Relaxed surfaces of LiNi5Sn3 (P63/mcm)

Miller indices refer to the conventional cell with roughly a = 7.4 Å, c = 5.2 Å. A slab's termination, or an adsorbate's site, needn't be the most stable one. Unless it was free, the lattice is the bulk crystal's, which may come from another functional.

A (10-10) slab (8 Li, 40 Ni and 24 Sn atoms), relaxed in r2SCAN with the first 24 atoms held:
72
Lattice="5.2577 0 0 0 14.8872 0 0 0 25.0399" pbc="T T F"
Ni 0 0 11.438
Ni 2.629 0 11.438
Sn 1.314 2.457 11.396
Sn 3.943 4.987 11.396
Ni 0 7.444 11.438
Ni 2.629 7.444 11.438
Sn 1.314 9.901 11.396
Sn 3.943 12.43 11.396
Ni 3.943 2.49 11.453
Ni 1.314 4.953 11.453
Ni 3.943 9.934 11.453
Ni 1.314 12.397 11.453
Sn 3.943 1.192 13.586
Ni 1.314 1.259 13.586
Li 0 3.722 13.586
Li 2.629 3.722 13.586
Ni 3.943 6.185 13.586
Sn 1.314 6.251 13.586
Sn 3.943 8.636 13.586
Ni 1.314 8.703 13.586
Li 0 11.165 13.586
Li 2.629 11.165 13.586
Ni 3.943 13.628 13.586
Sn 1.314 13.695 13.586
Sn 0.808 2.449 6.913
Sn 4.449 4.982 6.914
Sn 1.82 9.892 6.913
Sn 3.438 12.426 6.914
Li 2.763 0.304 6.961
Li 2.493 7.124 6.951
Li 5.123 7.748 6.961
Li 0.136 14.567 6.951
Ni 3.413 2.739 7.564
Ni 1.84 4.693 7.566
Ni 4.473 10.182 7.564
Ni 0.789 12.136 7.566
Ni 1.617 1.422 9.122
Ni 3.633 6.013 9.117
Ni 1.011 8.866 9.122
Ni 4.253 13.457 9.117
Sn 4.198 1.13 9.328
Ni 0.002 3.714 9.329
Sn 1.055 6.305 9.327
Sn 3.689 8.573 9.328
Ni 2.627 11.158 9.329
Sn 1.573 13.749 9.327
Ni 2.632 3.718 9.586
Ni 5.254 11.161 9.586
Ni 0.003 7.435 15.576
Ni 2.626 14.878 15.576
Ni 0.001 0.009 15.772
Ni 3.856 2.346 15.804
Sn 1.237 2.437 15.799
Sn 3.874 5.01 15.798
Ni 1.235 5.082 15.784
Ni 2.628 7.453 15.772
Ni 4.031 9.789 15.804
Sn 1.392 9.881 15.799
Ni 1.393 12.526 15.784
Sn 4.013 12.454 15.798
Ni 2.661 3.644 17.583
Ni 0.034 3.821 17.59
Ni 5.226 11.088 17.583
Ni 2.595 11.265 17.59
Ni 1.78 0.946 17.732
Ni 4.333 6.533 17.732
Ni 0.849 8.39 17.732
Ni 3.554 13.977 17.732
Sn 1.655 6.003 18.14
Sn 0.974 13.446 18.14
Sn 4.343 1.472 18.172
Sn 3.543 8.915 18.172

A (0001) slab (8 Li, 40 Ni and 24 Sn atoms), relaxed in r2SCAN with the first 30 atoms held:
72
Lattice="7.4436 0 0 0 12.8927 0 0 0 24.7955" pbc="T T F"
Ni 2.463 0 11.083
Sn 4.914 0 11.083
Ni 6.212 2.133 11.083
Sn 1.265 2.191 11.083
Ni 2.49 4.313 11.083
Sn 4.987 4.256 11.083
Sn 1.192 6.446 11.083
Ni 6.185 6.446 11.083
Ni 2.49 8.579 11.083
Sn 4.987 8.637 11.083
Sn 1.265 10.702 11.083
Ni 6.212 10.76 11.083
Li 0 0 12.398
Ni 3.722 2.149 12.398
Ni 0 4.298 12.398
Li 3.722 6.446 12.398
Ni 0 8.595 12.398
Ni 3.722 10.744 12.398
Sn 2.529 0 13.712
Ni 4.981 0 13.712
Ni 1.231 2.133 13.712
Sn 6.179 2.191 13.712
Sn 2.457 4.256 13.712
Ni 4.953 4.313 13.712
Ni 1.259 6.446 13.712
Sn 6.251 6.446 13.712
Sn 2.457 8.637 13.712
Ni 4.953 8.579 13.712
Sn 6.179 10.702 13.712
Ni 1.231 10.76 13.712
Li 3.754 6.441 6.981
Ni 0.017 4.29 7.656
Ni 3.698 10.755 7.664
Sn 2.443 0.196 8.261
Sn 6.012 2.063 8.271
Sn 2.679 4.141 8.287
Sn 6.279 6.669 8.304
Sn 2.287 8.512 8.296
Sn 6.34 10.653 8.278
Ni 1.071 2.282 8.616
Ni 5.173 4.401 8.582
Ni 1.269 6.217 8.588
Ni 4.799 8.707 8.577
Ni 1.403 10.807 8.611
Ni 4.883 12.713 8.606
Li 7.425 0.004 9.595
Ni 3.716 2.121 9.728
Li 3.736 6.443 9.697
Ni 0.002 8.624 9.735
Ni 7.442 4.305 9.926
Ni 3.723 10.737 9.927
Ni 3.723 2.141 14.87
Ni 7.442 8.602 14.868
Li 7.429 0.003 15.098
Ni 0.006 4.326 15.068
Ni 3.72 10.715 15.06
Li 3.741 6.442 15.2
Ni 2.453 0.229 16.208
Ni 5.992 2.045 16.213
Ni 2.651 4.164 16.18
Ni 6.283 6.626 16.189
Ni 2.319 8.533 16.184
Ni 6.367 10.632 16.218
Sn 1.043 2.306 16.509
Sn 5.153 4.384 16.524
Sn 1.279 6.251 16.534
Sn 4.825 8.686 16.517
Sn 1.435 10.827 16.499
Sn 4.886 12.67 16.492
Ni 3.705 2.156 17.14
Ni 0.024 8.584 17.131
Li 7.411 0.005 17.814

A (11-21) slab (8 Li, 40 Ni and 24 Sn atoms), relaxed in r2SCAN with the first 27 atoms held:
72
Lattice="9.1132 0 0 -0.0066 9.1132 0 0 0 26.431" pbc="T T F"
Sn 7.374 4.281 11.424
Sn 4.275 7.378 11.424
Sn 1.242 1.243 11.483
Ni 7.59 1.516 11.697
Li 4.55 4.553 11.697
Ni 1.51 7.591 11.697
Sn 7.858 7.864 11.91
Sn 4.825 1.729 11.969
Sn 1.726 4.826 11.969
Ni 2.786 2.788 12.947
Ni 8.837 5.826 12.97
Ni 5.819 8.841 12.97
Ni 9.107 3.033 13.215
Li 6.067 6.071 13.215
Ni 3.027 9.109 13.215
Ni 0.241 0.241 13.484
Ni 6.314 3.301 13.461
Ni 3.297 6.317 13.461
Sn 7.315 1.3 14.462
Sn 4.275 4.278 14.521
Sn 1.295 7.316 14.462
Ni 4.55 1.513 14.734
Ni 1.51 4.551 14.734
Li 7.583 7.589 14.734
Sn 1.785 1.786 14.948
Sn 7.858 4.765 15.007
Sn 4.759 7.862 15.007
Li 8.687 8.719 6.789
Sn 6.05 6.632 6.906
Ni 3.267 5.86 7.564
Ni 3.332 3.336 7.76
Ni 8.369 6.652 8.138
Sn 1.07 4.59 8.172
Sn 4.525 1.093 8.27
Ni 6.698 8.622 8.263
Li 1.565 1.518 8.521
Sn 1.781 7.72 8.711
Sn 7.864 1.748 8.868
Ni 7.608 4.411 8.895
Ni 4.478 7.609 8.854
Sn 5.024 4.791 8.957
Ni 8.693 8.555 9.631
Ni 6.669 6.646 9.913
Ni 5.874 2.697 9.967
Ni 2.833 5.813 9.99
Li 3.036 3.019 10.148
Ni 3.175 0.206 10.313
Ni 0.306 3.284 10.3
Ni 0.053 5.997 10.326
Ni 5.939 0.025 10.406
Ni 6.198 3.006 16.026
Ni 8.959 2.813 16.126
Ni 2.971 6.137 16.092
Ni 2.706 8.846 16.128
Li 0.001 0.023 16.3
Ni 0.17 6.337 16.427
Ni 6.272 0.317 16.462
Ni 5.451 5.488 16.539
Ni 3.401 3.524 16.744
Sn 4.264 1.253 17.535
Sn 7.113 7.346 17.481
Ni 4.518 7.675 17.545
Ni 7.625 4.521 17.588
Sn 1.233 4.415 17.679
Li 1.491 1.549 18.052
Ni 5.375 3.475 18.149
Sn 7.599 1.927 18.163
Ni 3.672 5.411 18.267
Sn 1.953 7.548 18.254
Ni 8.801 8.8 18.672
Ni 8.896 6.275 18.839
Sn 5.981 5.507 19.466

A (10-12) slab (10 Li, 50 Ni and 30 Sn atoms), relaxed in r2SCAN with the first 32 atoms held:
90
Lattice="7.4436 0 0 0 13.9236 0 0 0 26.4512" pbc="T T F"
Ni 3.722 0.988 11.197
Ni 0 7.95 11.197
Sn 2.529 3.474 11.603
Ni 4.981 3.474 11.603
Sn 1.192 10.436 11.603
Ni 6.185 10.436 11.603
Ni 3.722 5.96 12.008
Ni 0 12.922 12.008
Sn 6.179 1.446 12.43
Ni 1.231 1.5 12.408
Sn 4.987 8.408 12.43
Ni 2.49 8.461 12.408
Li 0 3.971 12.82
Li 3.722 10.933 12.82
Ni 6.212 6.442 13.232
Sn 1.265 6.496 13.21
Ni 4.953 13.404 13.232
Sn 2.457 13.457 13.21
Ni 3.722 1.981 13.631
Ni 0 8.943 13.631
Ni 2.463 4.467 14.037
Sn 4.914 4.467 14.037
Ni 1.259 11.429 14.037
Sn 6.251 11.429 14.037
Ni 3.722 6.953 14.443
Ni 0 13.915 14.443
Ni 6.212 2.492 14.842
Ni 4.953 9.454 14.842
Sn 1.265 2.439 14.864
Sn 2.457 9.401 14.864
Li 0 4.963 15.254
Li 3.722 11.925 15.254
Sn 2.533 11.271 7.346
Sn 5.309 6.186 7.4
Ni 7.347 11.052 7.541
Sn 6.022 13.245 7.545
Li 3.709 8.768 7.595
Li 0.205 1.822 7.73
Ni 1.06 13.166 7.994
Ni 2.943 6.277 8.085
Sn 1.397 4.401 8.235
Ni 4.803 11.302 8.523
Ni 6.369 4.343 8.655
Ni 7.401 6.722 8.894
Ni 3.806 13.823 8.852
Sn 4.95 2.32 9.028
Sn 6.287 9.225 9.015
Ni 1.288 9.779 9.137
Ni 2.502 2.371 9.303
Ni 3.889 4.717 9.637
Ni 4.784 7.277 9.713
Ni 2.452 11.91 9.826
Ni 7.26 11.855 9.761
Ni 6.299 0.356 9.949
Sn 2.285 7.634 9.975
Sn 1.402 0.284 10.154
Li 3.795 9.83 10.313
Li 0.041 2.861 10.356
Ni 1.33 5.455 10.689
Sn 4.826 12.442 10.814
Sn 6.198 5.541 10.859
Sn 4.744 0.617 15.639
Sn 6.44 7.579 15.617
Ni 3.751 3.144 16.017
Ni 7.423 10.11 15.997
Ni 4.992 5.664 16.35
Sn 2.439 5.715 16.402
Ni 6.135 12.578 16.387
Sn 1.26 12.655 16.402
Ni 2.449 1.09 16.701
Ni 7.27 1.093 16.676
Ni 1.305 8.062 16.713
Ni 3.887 8.144 16.745
Ni 1.363 3.511 17.162
Ni 2.343 10.464 17.156
Sn 6.162 3.629 17.362
Sn 4.939 10.482 17.395
Ni 6.488 8.595 17.894
Ni 4.796 1.606 17.97
Li 3.657 12.978 18.069
Ni 3.771 4.405 18.169
Li 0.167 6.025 18.153
Ni 7.352 11.29 18.176
Ni 1.299 0.026 18.537
Ni 2.52 7.087 18.534
Ni 0.053 2.088 18.813
Sn 4.927 6.795 18.78
Sn 6.325 13.679 18.861
Sn 2.593 2.239 19.053
Sn 1.203 9.207 19.06

A (10-10) slab with O added as an adsorbate (8 Li, 40 Ni, 1 O and 24 Sn atoms), relaxed in RPBE with the first 48 atoms held:
73
Lattice="5.3782 0 0 0 15.1941 0 0 0 25.2682" pbc="T T F"
Sn 3.641 1.499 5.617
Sn 0.992 6.118 5.639
Sn 4.426 9.096 5.617
Sn 1.697 13.715 5.639
Ni 0.88 0.952 6.061
Ni 3.626 6.663 6.055
Ni 1.809 8.549 6.061
Ni 4.441 14.26 6.055
Ni 5.342 3.722 6.225
Ni 2.653 3.891 6.219
Ni 2.726 11.319 6.225
Ni 0.036 11.488 6.219
Ni 4.106 2.403 8.043
Sn 1.41 2.481 8.036
Sn 4.1 5.121 8.038
Ni 3.961 10 8.043
Sn 1.279 10.078 8.036
Sn 3.967 12.718 8.038
Ni 2.684 0.009 8.073
Ni 1.42 5.184 8.059
Ni 0.005 7.606 8.073
Ni 1.269 12.781 8.059
Ni 2.692 7.59 8.272
Ni 5.375 15.187 8.272
Sn 4.034 1.212 10.299
Ni 1.345 1.292 10.299
Li 0 3.799 10.299
Li 2.689 3.799 10.299
Ni 4.034 6.305 10.299
Sn 1.345 6.386 10.299
Sn 4.034 8.809 10.299
Ni 1.345 8.89 10.299
Li 0 11.396 10.299
Li 2.689 11.396 10.299
Ni 4.034 13.902 10.299
Sn 1.345 13.983 10.299
Ni 0 0 12.492
Ni 2.689 0 12.492
Sn 1.345 2.505 12.539
Ni 4.034 2.545 12.469
Ni 1.345 5.052 12.469
Sn 4.034 5.092 12.539
Ni 0 7.597 12.492
Ni 2.689 7.597 12.492
Sn 1.345 10.102 12.539
Ni 4.034 10.143 12.469
Ni 1.345 12.649 12.469
Sn 4.034 12.689 12.539
Ni 0.011 3.746 14.381
Ni 2.663 11.442 14.355
Ni 5.371 11.443 14.549
Sn 3.844 1.123 14.629
Ni 2.71 3.759 14.647
Sn 1.703 6.405 14.694
Sn 4.374 8.69 14.704
Sn 1.165 13.976 14.666
Ni 1.117 1.387 14.841
Ni 1.784 9.009 14.772
Ni 4.469 6.097 14.851
Ni 3.83 13.684 14.95
Ni 3.646 10.507 16.336
Ni 0.826 4.754 16.448
Ni 4.602 2.74 16.463
Ni 1.988 12.424 16.535
Li 5.358 0.238 16.992
Sn 0.929 10.1 16.96
Li 2.671 14.935 17.022
Sn 1.891 2.488 17.1
Sn 3.576 5.092 17.101
Sn 4.624 12.691 17.281
Li 0.918 7.067 17.741
O 1.285 8.709 18.418
Li 3.081 9.032 18.495

A (10-10) slab with O added as an adsorbate (8 Li, 40 Ni, 1 O and 24 Sn atoms), relaxed in RPBE with the first 48 atoms held:
73
Lattice="5.3782 0 0 0 15.1941 0 0 0 25.2682" pbc="T T F"
Sn 1.846 2.504 5.639
Sn 3.532 5.08 5.639
Sn 0.843 10.101 5.639
Sn 4.535 12.677 5.639
Li 5.285 0.256 5.772
Li 0.094 7.328 5.765
Li 2.782 7.853 5.772
Li 2.596 14.925 5.765
Ni 4.573 2.787 6.307
Ni 0.808 4.797 6.308
Ni 3.494 10.385 6.307
Ni 1.881 12.394 6.308
Ni 1.053 1.449 7.905
Ni 4.332 6.138 7.899
Ni 1.637 9.046 7.905
Ni 3.735 13.735 7.899
Sn 3.786 1.16 8.125
Ni 2.688 3.79 8.12
Sn 1.597 6.426 8.124
Sn 4.281 8.757 8.125
Ni 0.001 11.387 8.12
Sn 1.092 14.023 8.124
Ni 5.375 3.795 8.383
Ni 2.692 11.392 8.383
Sn 1.345 2.505 10.229
Sn 4.034 5.092 10.229
Sn 1.345 10.102 10.229
Sn 4.034 12.689 10.229
Ni 0 0 10.276
Ni 2.689 0 10.276
Ni 4.034 2.545 10.299
Ni 1.345 5.052 10.299
Ni 0 7.597 10.276
Ni 2.689 7.597 10.276
Ni 4.034 10.143 10.299
Ni 1.345 12.649 10.299
Sn 4.034 1.212 12.469
Ni 1.345 1.292 12.469
Li 0 3.799 12.469
Li 2.689 3.799 12.469
Ni 4.034 6.305 12.469
Sn 1.345 6.386 12.469
Sn 4.034 8.809 12.469
Ni 1.345 8.89 12.469
Li 0 11.396 12.469
Li 2.689 11.396 12.469
Ni 4.034 13.902 12.469
Sn 1.345 13.983 12.469
Ni 0.015 0.004 14.497
Ni 2.629 7.611 14.458
Ni 5.357 7.577 14.483
Ni 2.714 0.007 14.667
Sn 1.342 2.459 14.688
Ni 4.023 2.538 14.715
Ni 1.31 5.142 14.686
Sn 4.181 12.657 14.692
Ni 1.497 12.774 14.683
Sn 1.351 10.058 14.773
Sn 3.993 5.263 14.931
Ni 4.038 9.752 15.095
Ni 3.889 7.496 16.542
Ni 2.581 3.747 16.584
Ni 5.365 3.688 16.571
Ni 0.341 11.591 16.611
Ni 0.981 0.91 16.688
Ni 3.021 11.538 16.655
Ni 4.576 14.106 16.743
Sn 1.199 6.827 16.824
Sn 3.743 1.365 17.018
Ni 2.107 9.271 17.093
Sn 1.84 13.766 17.165
O 1.254 4.741 17.508
Sn 4.686 9.602 17.77

A (10-10) slab (8 Li, 40 Ni and 24 Sn atoms), relaxed in RPBE with the first 48 atoms held:
72
Lattice="5.3782 0 0 0 15.1941 0 0 0 25.2682" pbc="T T F"
Sn 3.641 1.499 5.617
Sn 0.992 6.118 5.639
Sn 4.426 9.096 5.617
Sn 1.697 13.715 5.639
Ni 0.88 0.952 6.061
Ni 3.626 6.663 6.055
Ni 1.809 8.549 6.061
Ni 4.441 14.26 6.055
Ni 5.342 3.722 6.225
Ni 2.653 3.891 6.219
Ni 2.726 11.319 6.225
Ni 0.036 11.488 6.219
Ni 4.106 2.403 8.043
Sn 1.41 2.481 8.036
Sn 4.1 5.121 8.038
Ni 3.961 10 8.043
Sn 1.279 10.078 8.036
Sn 3.967 12.718 8.038
Ni 2.684 0.009 8.073
Ni 1.42 5.184 8.059
Ni 0.005 7.606 8.073
Ni 1.269 12.781 8.059
Ni 2.692 7.59 8.272
Ni 5.375 15.187 8.272
Sn 4.034 1.212 10.299
Ni 1.345 1.292 10.299
Li 0 3.799 10.299
Li 2.689 3.799 10.299
Ni 4.034 6.305 10.299
Sn 1.345 6.386 10.299
Sn 4.034 8.809 10.299
Ni 1.345 8.89 10.299
Li 0 11.396 10.299
Li 2.689 11.396 10.299
Ni 4.034 13.902 10.299
Sn 1.345 13.983 10.299
Ni 0 0 12.492
Ni 2.689 0 12.492
Sn 1.345 2.505 12.539
Ni 4.034 2.545 12.469
Ni 1.345 5.052 12.469
Sn 4.034 5.092 12.539
Ni 0 7.597 12.492
Ni 2.689 7.597 12.492
Sn 1.345 10.102 12.539
Ni 4.034 10.143 12.469
Ni 1.345 12.649 12.469
Sn 4.034 12.689 12.539
Ni 5.374 3.794 14.385
Ni 2.692 11.39 14.384
Sn 3.782 1.164 14.644
Sn 1.594 6.42 14.646
Sn 4.282 8.761 14.643
Sn 1.089 14.017 14.646
Ni 2.686 3.787 14.654
Ni 0.001 11.383 14.656
Ni 1.047 1.441 14.862
Ni 4.331 6.144 14.869
Ni 1.638 9.036 14.862
Ni 3.731 13.74 14.869
Ni 4.572 2.788 16.464
Ni 0.806 4.791 16.465
Ni 3.491 10.384 16.465
Ni 1.879 12.388 16.463
Li 5.27 0.268 17
Li 0.103 7.312 17.009
Li 2.795 7.862 17.001
Li 2.581 14.907 17.009
Sn 1.845 2.496 17.13
Sn 3.528 5.08 17.128
Sn 0.841 10.093 17.13
Sn 4.535 12.677 17.128

A (10-10) slab with CO added as an adsorbate (1 C, 8 Li, 40 Ni, 1 O and 24 Sn atoms), relaxed in RPBE with the first 48 atoms held:
74
Lattice="5.3782 0 0 0 15.1941 0 0 0 25.2682" pbc="T T F"
Sn 1.846 2.504 5.639
Sn 3.532 5.08 5.639
Sn 0.843 10.101 5.639
Sn 4.535 12.677 5.639
Li 5.285 0.256 5.772
Li 0.094 7.328 5.765
Li 2.782 7.853 5.772
Li 2.596 14.925 5.765
Ni 4.573 2.787 6.307
Ni 0.808 4.797 6.308
Ni 3.494 10.385 6.307
Ni 1.881 12.394 6.308
Ni 1.053 1.449 7.905
Ni 4.332 6.138 7.899
Ni 1.637 9.046 7.905
Ni 3.735 13.735 7.899
Sn 3.786 1.16 8.125
Ni 2.688 3.79 8.12
Sn 1.597 6.426 8.124
Sn 4.281 8.757 8.125
Ni 0.001 11.387 8.12
Sn 1.092 14.023 8.124
Ni 5.375 3.795 8.383
Ni 2.692 11.392 8.383
Sn 1.345 2.505 10.229
Sn 4.034 5.092 10.229
Sn 1.345 10.102 10.229
Sn 4.034 12.689 10.229
Ni 0 0 10.276
Ni 2.689 0 10.276
Ni 4.034 2.545 10.299
Ni 1.345 5.052 10.299
Ni 0 7.597 10.276
Ni 2.689 7.597 10.276
Ni 4.034 10.143 10.299
Ni 1.345 12.649 10.299
Sn 4.034 1.212 12.469
Ni 1.345 1.292 12.469
Li 0 3.799 12.469
Li 2.689 3.799 12.469
Ni 4.034 6.305 12.469
Sn 1.345 6.386 12.469
Sn 4.034 8.809 12.469
Ni 1.345 8.89 12.469
Li 0 11.396 12.469
Li 2.689 11.396 12.469
Ni 4.034 13.902 12.469
Sn 1.345 13.983 12.469
Ni 2.746 7.569 14.424
Ni 0.054 7.591 14.453
Ni 1.355 12.551 14.604
Sn 4.032 12.712 14.617
Ni 2.619 15.15 14.614
Ni 5.294 15.115 14.568
Ni 3.798 2.368 14.725
Sn 1.124 2.534 14.679
Sn 4.036 5.137 14.776
Ni 4.079 10.01 14.886
Ni 1.363 5.379 15.093
Sn 1.403 9.901 15.058
Ni 1.515 7.599 16.55
Ni 4.902 3.529 16.647
Ni 5.341 11.646 16.59
Ni 2.799 11.707 16.621
Ni 2.266 3.507 16.711
Ni 0.681 1.164 16.771
Sn 4.181 8.143 16.758
Sn 1.402 13.931 16.832
Ni 4.128 13.937 16.944
Sn 3.461 1.271 17.179
Ni 3.283 5.714 17.153
Sn 0.664 5.489 17.757
C 4.118 12.215 17.986
O 4.108 12.008 19.164

A (10-10) slab with CO added as an adsorbate (1 C, 8 Li, 40 Ni, 1 O and 24 Sn atoms), relaxed in RPBE with the first 48 atoms held:
74
Lattice="5.3782 0 0 0 15.1941 0 0 0 25.2682" pbc="T T F"
Sn 1.846 2.504 5.639
Sn 3.532 5.08 5.639
Sn 0.843 10.101 5.639
Sn 4.535 12.677 5.639
Li 5.285 0.256 5.772
Li 0.094 7.328 5.765
Li 2.782 7.853 5.772
Li 2.596 14.925 5.765
Ni 4.573 2.787 6.307
Ni 0.808 4.797 6.308
Ni 3.494 10.385 6.307
Ni 1.881 12.394 6.308
Ni 1.053 1.449 7.905
Ni 4.332 6.138 7.899
Ni 1.637 9.046 7.905
Ni 3.735 13.735 7.899
Sn 3.786 1.16 8.125
Ni 2.688 3.79 8.12
Sn 1.597 6.426 8.124
Sn 4.281 8.757 8.125
Ni 0.001 11.387 8.12
Sn 1.092 14.023 8.124
Ni 5.375 3.795 8.383
Ni 2.692 11.392 8.383
Sn 1.345 2.505 10.229
Sn 4.034 5.092 10.229
Sn 1.345 10.102 10.229
Sn 4.034 12.689 10.229
Ni 0 0 10.276
Ni 2.689 0 10.276
Ni 4.034 2.545 10.299
Ni 1.345 5.052 10.299
Ni 0 7.597 10.276
Ni 2.689 7.597 10.276
Ni 4.034 10.143 10.299
Ni 1.345 12.649 10.299
Sn 4.034 1.212 12.469
Ni 1.345 1.292 12.469
Li 0 3.799 12.469
Li 2.689 3.799 12.469
Ni 4.034 6.305 12.469
Sn 1.345 6.386 12.469
Sn 4.034 8.809 12.469
Ni 1.345 8.89 12.469
Li 0 11.396 12.469
Li 2.689 11.396 12.469
Ni 4.034 13.902 12.469
Sn 1.345 13.983 12.469
Ni 2.632 0.01 14.443
Ni 5.327 15.173 14.42
Ni 2.751 7.529 14.521
Sn 4.041 5.111 14.627
Ni 0.065 7.549 14.625
Ni 1.346 4.98 14.653
Sn 1.562 10.126 14.686
Ni 3.984 2.41 14.841
Ni 4.256 9.933 14.756
Sn 4.048 12.731 14.769
Sn 1.285 2.33 15.061
Ni 1.344 13.001 15.084
Ni 1.18 0.035 16.544
Ni 2.733 4.069 16.627
Sn 3.889 0.537 16.732
Ni 5.245 4.11 16.658
Ni 3.898 6.635 16.72
Ni 2.119 8.741 16.748
Ni 0.496 11.159 16.716
Ni 3.199 11.159 16.658
Sn 1.257 6.332 16.915
Ni 4.824 13.332 17.138
Sn 4.71 8.981 17.264
Sn 2.064 13.133 17.757
C 3.953 4.022 18.054
O 3.977 3.915 19.23

A (10-10) slab with CO added as an adsorbate (1 C, 8 Li, 40 Ni, 1 O and 24 Sn atoms), relaxed in RPBE with the first 48 atoms held:
74
Lattice="5.3782 0 0 0 15.1941 0 0 0 25.2682" pbc="T T F"
Sn 1.846 2.504 5.639
Sn 3.532 5.08 5.639
Sn 0.843 10.101 5.639
Sn 4.535 12.677 5.639
Li 5.285 0.256 5.772
Li 0.094 7.328 5.765
Li 2.782 7.853 5.772
Li 2.596 14.925 5.765
Ni 4.573 2.787 6.307
Ni 0.808 4.797 6.308
Ni 3.494 10.385 6.307
Ni 1.881 12.394 6.308
Ni 1.053 1.449 7.905
Ni 4.332 6.138 7.899
Ni 1.637 9.046 7.905
Ni 3.735 13.735 7.899
Sn 3.786 1.16 8.125
Ni 2.688 3.79 8.12
Sn 1.597 6.426 8.124
Sn 4.281 8.757 8.125
Ni 0.001 11.387 8.12
Sn 1.092 14.023 8.124
Ni 5.375 3.795 8.383
Ni 2.692 11.392 8.383
Sn 1.345 2.505 10.229
Sn 4.034 5.092 10.229
Sn 1.345 10.102 10.229
Sn 4.034 12.689 10.229
Ni 0 0 10.276
Ni 2.689 0 10.276
Ni 4.034 2.545 10.299
Ni 1.345 5.052 10.299
Ni 0 7.597 10.276
Ni 2.689 7.597 10.276
Ni 4.034 10.143 10.299
Ni 1.345 12.649 10.299
Sn 4.034 1.212 12.469
Ni 1.345 1.292 12.469
Li 0 3.799 12.469
Li 2.689 3.799 12.469
Ni 4.034 6.305 12.469
Sn 1.345 6.386 12.469
Sn 4.034 8.809 12.469
Ni 1.345 8.89 12.469
Li 0 11.396 12.469
Li 2.689 11.396 12.469
Ni 4.034 13.902 12.469
Sn 1.345 13.983 12.469
Ni 2.709 7.534 14.499
Ni 0.025 0.112 14.574
Ni 4.024 2.575 14.585
Ni 1.393 5.111 14.679
Sn 4.082 5.2 14.727
Ni 0.05 7.61 14.693
Sn 1.253 10.126 14.72
Sn 3.867 12.643 14.717
Ni 2.683 15.185 14.742
Sn 1.353 2.417 14.792
Ni 3.929 9.9 14.759
Ni 1.146 12.931 14.799
Ni 5.324 3.796 16.497
Ni 2.703 3.862 16.5
Ni 2.767 11.172 16.6
Ni 0.039 11.474 16.576
Ni 1.937 8.586 16.664
Ni 4.657 14.062 16.665
Sn 3.92 1.366 16.84
Ni 3.751 6.684 16.768
Ni 1.2 0.818 16.998
Sn 1.111 6.144 17.079
Sn 4.547 9.088 17.205
Sn 1.864 13.492 17.278
C 1.262 1.38 18.683
O 1.275 1.688 19.802
